Relaxed point defects in TaBC (Cmcm)

Each is one defect in a periodic cell, named by the atoms that it adds and removes. Nearby atoms may have rearranged, and its site needn't be the most stable one. Unless it was free, the lattice is the bulk crystal's, which may come from another functional.

Cu in place of one B atom (B23C24CuTa24), relaxed in r2SCAN:
72
Lattice="-9.4507 0 0 4.7254 5.6906 6.26 -4.7254 5.6906 -6.26" pbc="T T T"
B -12.601 5.297 -5.478
B -9.451 5.294 -5.478
B -6.301 5.297 -5.478
Ta -11.027 4.191 -3.911
Ta -7.875 4.191 -3.911
Ta -4.725 4.2 -3.867
B -9.451 6.086 -3.937
B -6.304 6.072 -3.906
B -3.147 6.072 -3.906
C -9.451 7.637 -3.911
C -6.302 7.61 -3.9
C -3.149 7.61 -3.9
B -9.451 5.303 -2.393
Ta -11.027 7.208 -2.355
Ta -7.874 7.208 -2.355
C -9.451 3.747 -2.345
C -6.299 3.748 -2.343
C -3.151 3.748 -2.343
B -6.319 5.295 -2.331
B -3.132 5.295 -2.331
Ta -4.725 7.183 -2.322
B -9.451 6.164 -0.93
C -7.874 1.919 -0.795
C -4.725 1.947 -0.784
C -1.577 1.919 -0.795
Ta -7.88 4.118 -0.788
Ta -1.571 4.118 -0.788
Ta -4.725 4.191 -0.774
B -6.328 6.084 -0.771
B -3.122 6.084 -0.771
C -6.297 7.64 -0.788
C -3.154 7.64 -0.788
C -9.451 7.694 -0.814
Ta -9.451 9.891 -0.828
Ta -6.301 9.882 -0.784
Ta -3.149 9.882 -0.784
Ta 0 1.445 0.783
Ta -6.303 1.504 0.783
Ta -3.147 1.504 0.783
C 0 3.546 0.783
C -6.3 3.739 0.783
C -3.151 3.739 0.783
B -6.336 5.292 0.783
B -3.114 5.292 0.783
Cu 0 5.374 0.783
Ta -4.725 7.187 0.783
Ta -7.842 7.292 0.783
Ta -1.608 7.292 0.783
C -4.725 9.434 0.783
C -7.878 9.46 0.783
C -1.573 9.46 0.783
Ta -4.725 4.191 2.339
B -6.328 6.084 2.336
B -3.122 6.084 2.336
Ta -1.571 4.118 2.353
Ta 1.571 4.118 2.353
C -6.297 7.64 2.353
C -3.154 7.64 2.353
C 0 7.694 2.379
B 0 6.164 2.495
C -6.299 3.748 3.908
C -3.151 3.748 3.908
C 0 3.747 3.91
B -6.319 5.295 3.896
B -3.132 5.295 3.896
Ta -4.725 7.183 3.887
Ta -1.577 7.208 3.92
Ta 1.577 7.208 3.92
B 0 5.303 3.958
B -3.147 6.072 5.471
B 0 6.086 5.502
B 3.147 6.072 5.471
